Relaxed structures from a DFT study of these cases:
- tetrakis(dimethylamido)hafnium adsorbed on a full inhibitor layer of hexanethiol (bound by HexSH → C6H13S* + ½ H2; 5.7 per nm²) on bare Ru(0001)
- the reaction Hf(NMe2)4 → C8H23HfN4* + H* (by C-H scission; Hf(NMe2)4 = tetrakis(dimethylamido)hafnium) at a full inhibitor layer of hexanethiol (bound by HexSH → C6H13S* + ½ H2; 5.7 per nm²) on bare Ru(0001)
- the reaction [C6H13S]* + Hf(NMe2)4 → NMe2* + [C6H13S]Hf(NMe2)3 (Hf(NMe2)4 = tetrakis(dimethylamido)hafnium) at a full inhibitor layer of hexanethiol (bound by HexSH → C6H13S* + ½ H2; 5.7 per nm²) on bare Ru(0001)
- the reaction Hf(NMe2)4 → Hf(NMe2)3* + NMe2* (Hf(NMe2)4 = tetrakis(dimethylamido)hafnium) at a full inhibitor layer of hexanethiol (bound by HexSH → C6H13S* + ½ H2; 5.7 per nm²) on bare Ru(0001)
- tetrakis(dimethylamido)hafnium adsorbed on a full inhibitor layer of hexanethiol (bound by HexSH → C6H13S* + ½ H2; 5.7 per nm²), less one molecule per cell, on bare Ru(0001)
- the reaction Hf(NMe2)4 → C8H23HfN4* + H* (by C-H scission; Hf(NMe2)4 = tetrakis(dimethylamido)hafnium) at a full inhibitor layer of hexanethiol (bound by HexSH → C6H13S* + ½ H2; 5.7 per nm²), less one molecule per cell, on bare Ru(0001)
- the reaction [C6H13S]* + Hf(NMe2)4 → NMe2* + [C6H13S]Hf(NMe2)3 (Hf(NMe2)4 = tetrakis(dimethylamido)hafnium) at a full inhibitor layer of hexanethiol (bound by HexSH → C6H13S* + ½ H2; 5.7 per nm²), less one molecule per cell, on bare Ru(0001)
- the reaction Hf(NMe2)4 → Hf(NMe2)3* + NMe2* (Hf(NMe2)4 = tetrakis(dimethylamido)hafnium) at a full inhibitor layer of hexanethiol (bound by HexSH → C6H13S* + ½ H2; 5.7 per nm²), less one molecule per cell, on bare Ru(0001)

They can include metastable forms and reference structures, such as a clean host or a free molecule. Learned potentials proposed many of the starting structures, and made any amorphous part.

A slab (C62H141HfN4Ru100S9), relaxed in r2SCAN+rVV10 with the first 50 atoms held:
317
Lattice="13.485 0 0 -6.7425 11.6784 0 0 0 37.5" pbc="T T F"
Ru 0 1.557 6
Ru 2.697 1.557 6
Ru 5.394 1.557 6
Ru 8.091 1.557 6
Ru 10.788 1.557 6
Ru -1.349 3.893 6
Ru 1.348 3.893 6
Ru 4.045 3.893 6
Ru 6.742 3.893 6
Ru 9.439 3.893 6
Ru -2.697 6.229 6
Ru 0 6.229 6
Ru 2.697 6.229 6
Ru 5.394 6.229 6
Ru 8.091 6.229 6
Ru -4.046 8.564 6
Ru -1.349 8.564 6
Ru 1.348 8.564 6
Ru 4.045 8.564 6
Ru 6.742 8.564 6
Ru -5.394 10.9 6
Ru -2.697 10.9 6
Ru 0 10.9 6
Ru 2.697 10.9 6
Ru 5.394 10.9 6
Ru 1.348 0.779 8.126
Ru 4.045 0.779 8.126
Ru 6.742 0.779 8.126
Ru 9.439 0.779 8.126
Ru 12.136 0.779 8.126
Ru 0 3.114 8.126
Ru 2.697 3.114 8.126
Ru 5.394 3.114 8.126
Ru 8.091 3.114 8.126
Ru 10.788 3.114 8.126
Ru -1.349 5.45 8.126
Ru 1.348 5.45 8.126
Ru 4.045 5.45 8.126
Ru 6.742 5.45 8.126
Ru 9.439 5.45 8.126
Ru -2.697 7.786 8.126
Ru 0 7.786 8.126
Ru 2.697 7.786 8.126
Ru 5.394 7.786 8.126
Ru 8.091 7.786 8.126
Ru -4.046 10.121 8.126
Ru -1.349 10.121 8.126
Ru 1.348 10.121 8.126
Ru 4.045 10.121 8.126
Ru 6.742 10.121 8.126
Ru 0 1.556 10.232
Ru 2.693 1.56 10.234
Ru 8.091 1.559 10.228
Ru 4.041 3.894 10.239
Ru 9.43 3.905 10.249
Ru -2.715 6.234 10.238
Ru 0 6.218 10.25
Ru 5.39 6.237 10.234
Ru -4.051 8.566 10.245
Ru -1.344 8.567 10.242
Ru 1.348 8.556 10.234
Ru 4.035 8.56 10.245
Ru 6.734 8.565 10.248
Ru -5.393 10.906 10.233
Ru -2.699 10.899 10.246
Ru 0.012 10.904 10.248
Ru 2.692 10.905 10.239
Ru 5.4 1.553 10.251
Ru 10.786 1.562 10.255
Ru -1.367 3.894 10.281
Ru 1.347 3.889 10.253
Ru 6.75 3.896 10.26
Ru 2.689 6.229 10.258
Ru 8.124 6.214 10.284
Ru 5.4 10.895 10.25
Ru 9.457 0.74 12.305
Ru 1.352 0.768 12.291
Ru 4.088 0.759 12.3
Ru 6.75 0.784 12.325
Ru 12.117 0.813 12.313
Ru -0.004 3.103 12.329
Ru 2.717 3.098 12.324
Ru 5.423 3.112 12.316
Ru 8.083 3.093 12.308
Ru 10.801 3.106 12.325
Ru 1.305 5.41 12.337
Ru 4.044 5.434 12.296
Ru -1.342 5.452 12.303
Ru 6.714 5.465 12.311
Ru -2.695 7.804 12.271
Ru 0.003 7.778 12.306
Ru 2.729 7.757 12.329
Ru 5.408 7.766 12.3
Ru 8.055 7.803 12.316
Ru -4.041 10.121 12.321
Ru -1.374 10.111 12.307
Ru 1.354 10.095 12.303
Ru 4.047 10.114 12.307
Ru 6.75 10.13 12.313
Ru 9.444 5.46 12.582
S 1.319 8.574 14.031
S 5.425 0.073 14.105
S 4.068 3.953 14.066
S 6.702 7.121 14.141
S -5.422 10.962 14.072
S 4.065 11.675 14.082
S 9.168 3.769 14.176
S -2.713 6.62 14.18
S 0.703 4.105 14.289
H -1.538 4.327 15.252
H 7.182 4.282 15.426
H -2.891 8.659 15.418
H 1.689 1.143 15.539
H 2.785 5.324 15.504
H -4.385 7.72 15.526
H 4.85 7.91 15.476
H 6.218 9.032 15.504
H 5.45 1.882 15.636
C -0.525 4.504 15.616
C 3.773 4.875 15.643
H 4.522 5.668 15.646
C -3.297 7.664 15.617
C 5.933 7.982 15.611
C 1.119 0.218 15.659
H 0.057 0.484 15.673
H 9.075 0.475 15.659
C 10.166 0.517 15.73
C 5.05 0.87 15.733
C 8.241 4.337 15.694
H 3.961 0.935 15.795
H 10.459 1.567 15.816
H 8.508 5.388 15.82
H -0.417 5.574 15.811
C 0.941 9.08 15.759
H -0.14 9.244 15.757
H 1.432 10.048 15.886
H -0.544 2.643 16.698
H 0.903 7.128 16.675
H 6.723 0.046 16.804
H 8.224 2.489 16.793
H 3.202 3.137 16.768
H 2.452 7.951 16.797
C 1.367 8.108 16.84
H 3.619 10.322 16.777
H -4.136 10.871 16.826
H 5.053 11.33 16.838
C 5.635 0.124 16.914
C 8.582 3.517 16.921
C -0.207 3.676 16.852
C 3.845 4.017 16.885
H 6.153 6.298 16.927
H -1.733 6.996 16.919
C -2.824 7.1 16.94
C 6.401 7.366 16.913
H -5.73 10.145 16.905
H -1.492 10.775 16.924
C -5.206 11.109 16.883
C 3.958 11.361 16.877
H 9.673 3.453 17.024
H 0.881 3.62 16.982
H 4.867 3.642 17.015
H 7.494 7.419 16.973
H -3.219 6.085 17.073
H -1.913 4.286 18.044
H 2.369 5.073 18.046
H -2.748 8.95 18.049
H 1.752 1.179 18.125
H 6.906 4.182 18.115
C -0.819 4.253 18.125
C 3.43 4.803 18.124
C -3.215 7.96 18.139
H 4.702 8.022 18.071
C 5.798 8.04 18.14
H -4.297 8.142 18.134
C 1.237 0.209 18.161
H 9.151 0.336 18.223
C 10.247 0.267 18.212
H 0.166 0.448 18.19
C 5.292 0.805 18.236
C 7.999 4.116 18.199
H -0.497 5.298 18.224
H 3.978 5.754 18.152
C 0.963 8.669 18.201
H -0.129 8.794 18.225
H 6.077 9.102 18.154
H 4.205 0.946 18.299
H 10.61 1.301 18.287
H 5.727 1.812 18.253
H 8.353 5.149 18.31
H 1.377 9.682 18.299
H -0.813 2.471 19.346
H 0.962 6.84 19.346
H 7.965 2.299 19.356
H 3.167 3.076 19.392
C 8.367 3.317 19.443
H 0.678 3.388 19.399
C -0.416 3.494 19.382
C 3.679 4.049 19.422
H 5.918 6.325 19.438
C 6.238 7.376 19.439
H 2.486 7.704 19.381
C 1.398 7.846 19.404
H 3.581 10.136 19.383
H -1.367 10.681 19.408
H -4.042 10.949 19.437
H 5.063 11.07 19.416
C -5.121 11.153 19.438
C 3.969 11.163 19.432
H 0.119 11.605 19.427
C 5.768 0.027 19.455
H 9.459 3.202 19.488
H 4.749 3.817 19.503
H -3.274 6.323 19.534
H -1.731 7.147 19.472
C -2.816 7.319 19.463
H 7.336 7.35 19.481
H -5.61 10.169 19.453
H 2.15 4.973 20.614
H 3.676 5.825 20.625
H 4.609 8.119 20.626
H -2.725 9.123 20.627
C 10.274 0.137 20.737
C 1.244 0.248 20.694
H 9.182 0.248 20.732
H 0.168 0.461 20.669
H 1.736 1.229 20.674
C 7.88 3.941 20.744
H 6.794 4.09 20.691
H -1.963 4.216 20.702
C -0.866 4.174 20.67
C 3.234 4.821 20.654
H -0.531 5.219 20.656
C -3.208 8.14 20.684
C 5.704 8.068 20.684
H -4.286 8.339 20.655
C 0.993 8.509 20.715
H -0.094 8.654 20.719
H 6.047 9.109 20.692
H 1.426 9.517 20.748
C 5.352 0.665 20.775
H 4.259 0.765 20.795
H 10.673 1.159 20.775
H 5.744 1.688 20.823
H 8.313 4.945 20.848
H 7.761 2.11 21.896
C -0.333 3.485 21.917
H 0.76 3.452 21.905
H -0.689 2.453 21.981
H 9.307 2.942 22.038
H 3.21 3.123 22.01
C 8.226 3.098 21.963
H 4.709 4.044 22.03
C 3.622 4.135 21.954
H 5.746 6.346 21.997
H 0.957 6.739 21.975
C 6.119 7.374 21.972
C -2.847 7.458 21.996
H 2.495 7.598 21.993
C 1.411 7.734 21.957
H 3.565 10.031 21.972
H -5.655 10.233 22.042
H -1.334 10.536 21.976
C 3.964 11.049 21.978
H 5.054 10.974 22.036
C -5.151 11.202 21.987
C -0.924 11.549 21.987
H 0.167 11.455 22
H -3.355 6.494 22.084
H -1.772 7.267 22.059
H 7.209 7.327 22.061
H -4.075 11.015 22.058
H -0.643 3.998 22.829
H 3.274 4.688 22.83
H 1.294 0.105 22.863
H 5.515 0.346 22.921
H 7.894 3.557 22.897
H 5.734 7.89 22.855
H -3.13 8.065 22.859
H 1.109 8.253 22.87
H 3.617 11.539 22.89
H 10.429 4.473 23.437
H 11.119 2.09 23.642
H 5.547 2.73 23.663
H 6.464 5.121 23.981
H 8.199 0.814 24.265
C 10.354 4.514 24.535
C 11.088 2.246 24.732
C 5.592 2.671 24.762
H 9.564 5.231 24.781
H -2.181 4.929 24.908
H 2.276 11.077 24.938
H 5.716 1.621 25.036
H -1.388 2.57 25.033
H 0.504 11.193 24.991
C 8.178 0.092 25.096
H 4.613 3.001 25.141
N 10.079 3.214 25.106
C 6.474 4.88 25.056
H 10.893 1.281 25.205
N 6.67 3.468 25.302
H 5.52 5.236 25.475
H 7.27 5.472 25.52
Hf 8.388 2.777 26.168
N 8.262 0.771 26.375
H 2.38 10.845 27.45
H 0.613 10.916 27.511
C 1.523 11.534 27.491
N 8.55 3.671 27.989
H 10.643 3.822 28.025
H 6.467 3.742 28.262
H 8.321 0.408 28.429
C 9.778 4.084 28.636
C 7.386 4.034 28.775
H 9.802 5.171 28.809
H 7.34 5.119 28.957
H 9.897 3.6 29.617
H 7.395 3.542 29.759

A slab (C62H141HfN4Ru100S9), relaxed in r2SCAN+rVV10 with the first 50 atoms held:
317
Lattice="13.485 0 0 -6.7425 11.6784 0 0 0 37.5" pbc="T T F"
Ru 0 1.557 6
Ru 2.697 1.557 6
Ru 5.394 1.557 6
Ru 8.091 1.557 6
Ru 10.788 1.557 6
Ru -1.349 3.893 6
Ru 1.348 3.893 6
Ru 4.045 3.893 6
Ru 6.742 3.893 6
Ru 9.439 3.893 6
Ru -2.697 6.229 6
Ru 0 6.229 6
Ru 2.697 6.229 6
Ru 5.394 6.229 6
Ru 8.091 6.229 6
Ru -4.046 8.564 6
Ru -1.349 8.564 6
Ru 1.348 8.564 6
Ru 4.045 8.564 6
Ru 6.742 8.564 6
Ru -5.394 10.9 6
Ru -2.697 10.9 6
Ru 0 10.9 6
Ru 2.697 10.9 6
Ru 5.394 10.9 6
Ru 1.348 0.779 8.126
Ru 4.045 0.779 8.126
Ru 6.742 0.779 8.126
Ru 9.439 0.779 8.126
Ru 12.136 0.779 8.126
Ru 0 3.114 8.126
Ru 2.697 3.114 8.126
Ru 5.394 3.114 8.126
Ru 8.091 3.114 8.126
Ru 10.788 3.114 8.126
Ru -1.349 5.45 8.126
Ru 1.348 5.45 8.126
Ru 4.045 5.45 8.126
Ru 6.742 5.45 8.126
Ru 9.439 5.45 8.126
Ru -2.697 7.786 8.126
Ru 0 7.786 8.126
Ru 2.697 7.786 8.126
Ru 5.394 7.786 8.126
Ru 8.091 7.786 8.126
Ru -4.046 10.121 8.126
Ru -1.349 10.121 8.126
Ru 1.348 10.121 8.126
Ru 4.045 10.121 8.126
Ru 6.742 10.121 8.126
Ru 0.005 1.551 10.238
Ru 2.692 1.556 10.227
Ru 8.09 1.56 10.227
Ru 1.353 3.877 10.245
Ru 4.046 3.891 10.236
Ru 9.433 3.911 10.246
Ru -2.717 6.233 10.249
Ru -0.01 6.228 10.238
Ru 5.391 6.238 10.237
Ru -1.348 8.561 10.231
Ru 1.351 8.555 10.233
Ru 4.039 8.562 10.237
Ru -5.391 10.905 10.241
Ru -2.699 10.899 10.247
Ru 2.696 10.902 10.247
Ru 5.4 10.892 10.248
Ru 5.399 1.556 10.255
Ru 10.786 1.563 10.255
Ru -1.363 3.897 10.272
Ru 6.747 3.897 10.264
Ru 2.702 6.228 10.257
Ru 8.125 6.215 10.284
Ru -4.046 8.567 10.258
Ru 6.735 8.563 10.251
Ru 0.015 10.901 10.254
Ru 9.462 0.741 12.3
Ru 1.357 0.777 12.297
Ru 4.086 0.758 12.296
Ru 6.752 0.793 12.323
Ru 12.122 0.818 12.302
Ru 0.008 3.113 12.317
Ru 2.701 3.093 12.316
Ru 5.409 3.117 12.327
Ru 8.075 3.095 12.303
Ru 10.792 3.107 12.323
Ru -1.295 5.415 12.328
Ru 1.351 5.446 12.283
Ru 4.041 5.432 12.306
Ru 6.717 5.466 12.316
Ru -2.681 7.782 12.298
Ru 0.014 7.797 12.283
Ru 2.727 7.762 12.328
Ru 5.403 7.771 12.298
Ru 8.058 7.799 12.32
Ru -4.045 10.125 12.326
Ru -1.375 10.113 12.305
Ru 1.355 10.107 12.317
Ru 4.053 10.129 12.306
Ru 6.75 10.134 12.319
Ru 9.466 5.488 12.609
S 5.418 0.014 14.072
S 9.196 3.742 14.148
S 3.948 3.95 14.082
S 6.672 7.094 14.129
S 1.316 8.518 14.053
S -5.472 10.993 14.112
S 4.021 11.614 14.097
S -0.104 4.491 14.175
S -2.874 6.785 14.33
H 7.282 4.414 15.409
H -3.228 8.902 15.404
H -0.049 0.769 15.472
H 1.657 1.244 15.49
H -1.447 2.996 15.492
H 4.83 7.875 15.484
H 8.794 7.921 15.518
H 2.203 11.031 15.509
C 0.972 0.399 15.603
H 2.406 4.96 15.581
H 0.047 7.165 15.552
C -3.606 7.902 15.631
H 6.266 8.901 15.629
C 9.788 0.036 15.657
C 4.878 0.603 15.728
H 9.404 1.057 15.697
H 5.076 1.677 15.708
C -1.099 4.017 15.668
C 8.33 4.305 15.696
H -1.96 4.693 15.667
C 3.477 4.76 15.684
H 4.01 5.713 15.694
C 5.911 7.866 15.65
C 0.551 8.126 15.691
H 3.796 0.45 15.766
H -0.213 8.9 15.812
H 8.738 5.297 15.893
H 7.992 2.435 16.708
H 2.193 7.231 16.749
H -0.072 11.639 16.735
H 3.284 2.951 16.827
C 1.533 8.1 16.846
H 2.179 8.985 16.812
H 4.285 10.358 16.778
H 11.488 0.37 16.918
C 8.526 3.378 16.879
H 0.549 3.45 16.934
H 4.875 3.692 16.91
C 3.8 3.916 16.897
C -0.293 4.154 16.942
H 5.929 6.107 16.885
C 6.302 7.138 16.92
H -1.426 10.523 16.878
H -4.583 10.878 16.933
C -5.577 11.341 16.911
C 3.881 11.373 16.873
C -1.16 11.587 16.875
H 9.59 3.126 16.978
H 0.143 5.16 16.986
H 7.393 7.059 16.983
H -2.053 7.309 16.986
C -3.146 7.409 16.993
H 7.187 10.518 16.98
H -3.53 6.395 17.162
C 1.006 0.582 18.12
H 0.016 1.057 18.092
H 1.734 1.402 18.052
H 6.969 4.223 18.119
H 4.68 7.897 18.131
H -3.096 9.285 18.062
H 2.239 10.791 18.144
C 5.194 0.547 18.204
H 9.356 0.821 18.192
H 5.518 1.595 18.206
H -1.572 2.914 18.168
C -1.151 3.929 18.185
C 8.047 4.026 18.177
H -2.01 4.614 18.158
C 3.41 4.62 18.192
H 2.331 4.814 18.188
H 3.894 5.604 18.227
H 0.096 7.203 18.176
C 5.777 7.834 18.173
C 0.789 8.055 18.179
C -3.553 8.292 18.168
H -4.638 8.459 18.158
H 6.136 8.872 18.186
C 3.072 11.505 18.158
H 4.098 0.573 18.284
H 8.522 5.01 18.279
H 0.159 8.95 18.263
H 11.469 0.344 19.428
H 7.806 2.253 19.388
H 3.317 2.838 19.399
H 9.421 2.94 19.419
C 8.355 3.204 19.422
H 4.866 3.652 19.449
C 3.782 3.832 19.44
H 2.278 7.033 19.354
C 1.689 7.957 19.404
H 2.414 8.78 19.397
H 4.369 10.305 19.398
H -1.321 10.476 19.438
C 3.9 11.298 19.419
C -5.558 11.529 19.444
C -0.979 11.52 19.425
H 0.116 11.479 19.354
H 0.464 3.439 19.52
C -0.377 4.143 19.478
H 0.071 5.146 19.463
H 5.837 6.105 19.46
C 6.206 7.139 19.46
H 7.301 7.062 19.483
H -2.052 7.52 19.503
C -3.139 7.676 19.5
H 7.212 10.697 19.496
H -4.562 11.069 19.471
H -3.586 6.675 19.585
H 0.004 1.192 20.638
H 1.71 1.581 20.606
H -3.093 9.503 20.634
C 5.365 0.522 20.728
C 1.004 0.743 20.664
H 9.327 0.755 20.67
H 5.725 1.558 20.715
C 8.036 3.935 20.721
C -1.226 3.999 20.734
C 3.377 4.534 20.728
H -2.062 4.709 20.685
H 2.296 4.717 20.714
H 8.552 4.903 20.716
H 0.16 7.173 20.687
H 4.63 7.929 20.692
C 5.724 7.851 20.717
C 0.898 7.985 20.707
C -3.533 8.502 20.717
H -4.62 8.653 20.719
H 6.099 8.882 20.711
H 2.278 10.712 20.703
C 3.082 11.458 20.692
H 4.27 0.59 20.778
H -1.68 2.999 20.754
H 6.965 4.171 20.755
H 3.849 5.523 20.755
H 0.318 8.914 20.755
H 11.495 0.367 21.935
H 9.495 2.878 21.922
H 2.354 6.933 21.923
H 0.245 11.418 21.936
H 3.256 2.779 22.002
C 8.437 3.15 21.962
H 4.829 3.569 22.016
C 3.752 3.754 21.98
C -0.425 4.23 22.009
H 0.053 5.213 21.996
H 5.775 6.133 22.046
C 6.163 7.155 21.999
C -3.096 7.858 22.026
C 1.766 7.854 21.951
H 2.467 8.69 22.031
H -1.239 10.467 22.022
H -4.531 11.264 22.047
C 3.913 11.344 21.961
C -0.847 11.486 21.96
C -5.542 11.675 21.977
H 7.863 2.222 22.053
H 0.366 3.483 22.116
H -3.54 6.865 22.143
H 7.253 7.093 22.058
H -2.009 7.736 22.057
H 4.334 10.34 22.072
H -6.243 10.84 22.061
H 1.043 0.649 22.84
H 5.623 0.326 22.882
H 8.277 3.718 22.88
H -1.054 4.182 22.898
H 3.476 4.29 22.89
H 5.81 7.685 22.887
H 1.166 7.838 22.862
H -3.39 8.459 22.889
H 3.323 11.572 22.852
H 11.487 2.037 23.591
H 6.265 3.964 23.903
H 0.352 9.899 23.903
H 5.878 2.265 24.193
H 10.418 3.269 24.279
H 2.017 10.195 24.413
C 11.044 2.41 24.527
C 6.159 3.199 24.686
H 4.76 11.408 24.729
C 0.986 10.134 24.769
H -1.488 11.143 25.029
N 10.268 1.395 25.196
H 11.878 2.762 25.155
H 5.318 3.514 25.325
H 8.005 5.053 25.283
N 7.381 3.038 25.438
N 0.586 11.371 25.399
H 0.918 9.281 25.462
C 11.073 0.256 25.594
Hf 8.388 1.338 25.949
C -0.788 11.325 25.858
C 7.799 4.285 26.045
H 11.905 0.554 26.25
H 3.728 11.205 26.153
H 5.66 0.6 26.317
H 8.714 4.15 26.631
H -0.952 10.534 26.606
H 7.033 4.694 26.723
H 10.556 2.252 27.894
N 8.663 1.346 27.979
H 6.833 0.421 28.452
C 9.83 1.899 28.631
C 7.714 0.838 28.945
H 10.334 1.152 29.264
H 9.572 2.748 29.284
H 8.15 0.039 29.565
H 7.368 1.626 29.632

A slab (C54H117Ru100S9), relaxed in r2SCAN+rVV10 with the first 50 atoms held:
280
Lattice="13.485 0 0 -6.7425 11.6784 0 0 0 30" pbc="T T F"
Ru 0 1.557 6
Ru 2.697 1.557 6
Ru 5.394 1.557 6
Ru 8.091 1.557 6
Ru 10.788 1.557 6
Ru -1.349 3.893 6
Ru 1.348 3.893 6
Ru 4.045 3.893 6
Ru 6.742 3.893 6
Ru 9.439 3.893 6
Ru -2.697 6.229 6
Ru 0 6.229 6
Ru 2.697 6.229 6
Ru 5.394 6.229 6
Ru 8.091 6.229 6
Ru -4.046 8.564 6
Ru -1.349 8.564 6
Ru 1.348 8.564 6
Ru 4.045 8.564 6
Ru 6.742 8.564 6
Ru -5.394 10.9 6
Ru -2.697 10.9 6
Ru 0 10.9 6
Ru 2.697 10.9 6
Ru 5.394 10.9 6
Ru 1.348 0.779 8.126
Ru 4.045 0.779 8.126
Ru 6.742 0.779 8.126
Ru 9.439 0.779 8.126
Ru 12.136 0.779 8.126
Ru 0 3.114 8.126
Ru 2.697 3.114 8.126
Ru 5.394 3.114 8.126
Ru 8.091 3.114 8.126
Ru 10.788 3.114 8.126
Ru -1.349 5.45 8.126
Ru 1.348 5.45 8.126
Ru 4.045 5.45 8.126
Ru 6.742 5.45 8.126
Ru 9.439 5.45 8.126
Ru -2.697 7.786 8.126
Ru 0 7.786 8.126
Ru 2.697 7.786 8.126
Ru 5.394 7.786 8.126
Ru 8.091 7.786 8.126
Ru -4.046 10.121 8.126
Ru -1.349 10.121 8.126
Ru 1.348 10.121 8.126
Ru 4.045 10.121 8.126
Ru 6.742 10.121 8.126
Ru 0.005 1.552 10.237
Ru 2.693 1.557 10.227
Ru 8.09 1.56 10.227
Ru 1.354 3.879 10.246
Ru 4.045 3.893 10.237
Ru 9.432 3.911 10.248
Ru -2.717 6.234 10.248
Ru -0.009 6.229 10.238
Ru 5.39 6.238 10.237
Ru -1.348 8.562 10.231
Ru 1.351 8.558 10.234
Ru 4.039 8.564 10.236
Ru 6.736 8.565 10.25
Ru -5.392 10.905 10.241
Ru -2.699 10.9 10.247
Ru 2.695 10.902 10.247
Ru 5.399 10.894 10.249
Ru 5.398 1.558 10.254
Ru 10.786 1.563 10.256
Ru -1.363 3.896 10.27
Ru 6.746 3.897 10.263
Ru 2.702 6.228 10.258
Ru 8.124 6.216 10.285
Ru -4.045 8.567 10.257
Ru 0.013 10.901 10.255
Ru 9.463 0.741 12.3
Ru 1.357 0.779 12.297
Ru 4.086 0.759 12.297
Ru 6.751 0.795 12.323
Ru 12.122 0.819 12.305
Ru 0.006 3.115 12.316
Ru 2.702 3.093 12.318
Ru 5.409 3.12 12.326
Ru 8.072 3.094 12.304
Ru 10.793 3.108 12.323
Ru -1.295 5.415 12.324
Ru 1.351 5.448 12.285
Ru 4.04 5.433 12.308
Ru 6.714 5.466 12.317
Ru -2.678 7.784 12.298
Ru 0.015 7.797 12.284
Ru 2.728 7.764 12.327
Ru 5.405 7.774 12.294
Ru 8.059 7.803 12.318
Ru -4.045 10.125 12.325
Ru -1.377 10.112 12.308
Ru 1.354 10.11 12.32
Ru 4.052 10.129 12.307
Ru 6.748 10.135 12.32
Ru 9.465 5.488 12.602
S 5.418 0.016 14.075
S 9.193 3.747 14.147
S 3.94 3.955 14.087
S 6.676 7.084 14.126
S 1.319 8.52 14.051
S -5.47 10.995 14.106
S 4.021 11.621 14.099
S -0.105 4.497 14.175
S -2.882 6.79 14.331
H 7.266 4.407 15.397
H 4.788 7.838 15.439
H -3.24 8.904 15.409
H -0.058 0.743 15.486
H 1.645 1.23 15.505
H -1.454 3.005 15.485
H 8.781 7.922 15.524
H 2.214 11.055 15.535
C 0.966 0.378 15.61
H 2.362 4.923 15.58
H 0.062 7.178 15.566
C -3.618 7.902 15.632
C 5.866 7.854 15.623
H 6.198 8.896 15.595
C 9.795 0.068 15.664
C 4.882 0.597 15.735
H 9.405 1.088 15.685
H 5.079 1.672 15.718
C -1.107 4.026 15.663
C 8.315 4.314 15.688
H -1.967 4.703 15.657
C 3.437 4.745 15.688
H 3.95 5.708 15.706
C 0.566 8.14 15.697
H 3.801 0.443 15.774
H -0.198 8.915 15.819
H 8.708 5.314 15.878
H 7.994 2.45 16.714
H 2.223 7.261 16.747
H -0.068 11.637 16.745
H 3.258 2.938 16.839
C 1.551 8.122 16.849
H 2.184 9.016 16.818
H 4.308 10.421 16.802
H 11.496 0.439 16.912
C 8.514 3.401 16.881
H 0.535 3.458 16.936
H 4.844 3.69 16.917
C 3.768 3.907 16.904
C -0.31 4.158 16.943
H 5.896 6.112 16.879
C 6.258 7.146 16.903
H -1.418 10.515 16.881
H -4.578 10.848 16.921
C -5.573 11.309 16.91
C 3.895 11.435 16.883
C -1.155 11.58 16.882
H 9.58 3.165 16.993
H 0.12 5.166 17.001
H 7.35 7.08 16.97
H -2.059 7.308 16.979
C -3.153 7.402 16.989
H 7.193 10.485 16.976
H -3.532 6.385 17.151
C 1.017 0.542 18.125
H 0.026 1.013 18.11
H 1.743 1.364 18.056
H -1.604 2.9 18.128
H 6.931 4.25 18.081
H 4.627 7.901 18.104
C 5.723 7.852 18.147
H 6.072 8.893 18.149
H -3.107 9.267 18.075
C 5.191 0.532 18.213
H 9.361 0.886 18.195
H 5.514 1.581 18.223
C -1.181 3.914 18.173
C 8.008 4.056 18.165
H -2.037 4.602 18.151
C 3.377 4.616 18.196
H 2.297 4.808 18.193
H 3.86 5.601 18.225
H 0.132 7.195 18.179
C 0.808 8.061 18.182
C -3.564 8.273 18.171
H -4.649 8.439 18.162
H 2.271 10.848 18.174
C 3.092 11.576 18.172
H 4.095 0.557 18.287
H 8.478 5.042 18.27
H 0.161 8.944 18.265
H 11.479 0.473 19.432
H 7.755 2.283 19.37
H 3.284 2.843 19.418
C 8.285 3.244 19.423
C 3.751 3.836 19.45
H 2.307 7.067 19.369
C 6.159 7.176 19.441
C 1.708 7.984 19.408
H 2.423 8.817 19.393
H 4.439 10.422 19.4
H -1.328 10.453 19.436
C 3.936 11.398 19.427
C -5.531 11.481 19.442
C -0.991 11.498 19.436
H 0.105 11.464 19.377
H 9.355 3 19.467
H 0.424 3.396 19.51
H 4.834 3.654 19.455
C -0.426 4.091 19.482
H 0.008 5.1 19.513
H 5.792 6.141 19.457
H 7.255 7.101 19.46
H -2.063 7.491 19.5
C -3.15 7.646 19.497
H 7.24 10.648 19.498
H -4.534 11.022 19.456
H -3.595 6.643 19.572
H 1.745 1.53 20.602
C 5.332 0.488 20.739
C 1.044 0.689 20.669
H 9.344 0.803 20.713
H 0.041 1.132 20.656
H 5.683 1.527 20.736
H 11.745 2.881 20.677
C -1.295 3.884 20.715
C 7.886 3.977 20.698
H 6.817 4.219 20.657
C 3.35 4.548 20.734
H -2.136 4.589 20.685
H 2.268 4.724 20.723
H 8.407 4.942 20.731
H 3.816 5.541 20.749
H 0.19 7.192 20.705
C 5.682 7.904 20.69
C 0.911 8.02 20.708
H 4.589 7.984 20.666
C -3.547 8.457 20.723
H -4.632 8.618 20.717
H 0.313 8.938 20.731
H 6.06 8.934 20.666
H -3.097 9.455 20.656
H 2.341 10.752 20.711
C 3.125 11.519 20.71
H 4.236 0.547 20.773
H 11.487 0.488 21.999
H 7.657 2.232 21.969
H 3.26 2.798 22.015
H 9.257 2.972 22.047
C 8.188 3.188 21.965
H 4.814 3.626 22.047
C 3.733 3.784 21.994
C -0.522 4.058 22.016
H 5.736 6.21 22.046
H 2.346 7.006 21.982
C 6.125 7.23 21.981
H 7.216 7.167 22.035
C -3.126 7.79 22.025
C 1.776 7.938 21.958
H 2.493 8.762 21.996
H -1.28 10.428 22.031
H 4.481 10.423 22.001
H -4.469 11.208 22.03
H 0.196 11.391 21.973
C 3.973 11.391 21.968
C -0.896 11.451 21.98
C -5.48 11.62 21.977
H 0.301 3.34 22.079
H -0.088 5.06 22.081
H -3.58 6.799 22.122
H -2.04 7.656 22.061
H -6.18 10.784 22.071
H 1.12 0.593 22.843
H 5.544 0.287 22.894
H 7.888 3.738 22.859
H -1.16 3.914 22.89
H 3.428 4.318 22.896
H 5.778 7.776 22.861
H 1.172 7.982 22.866
H -3.42 8.379 22.897
H 3.371 11.484 22.874
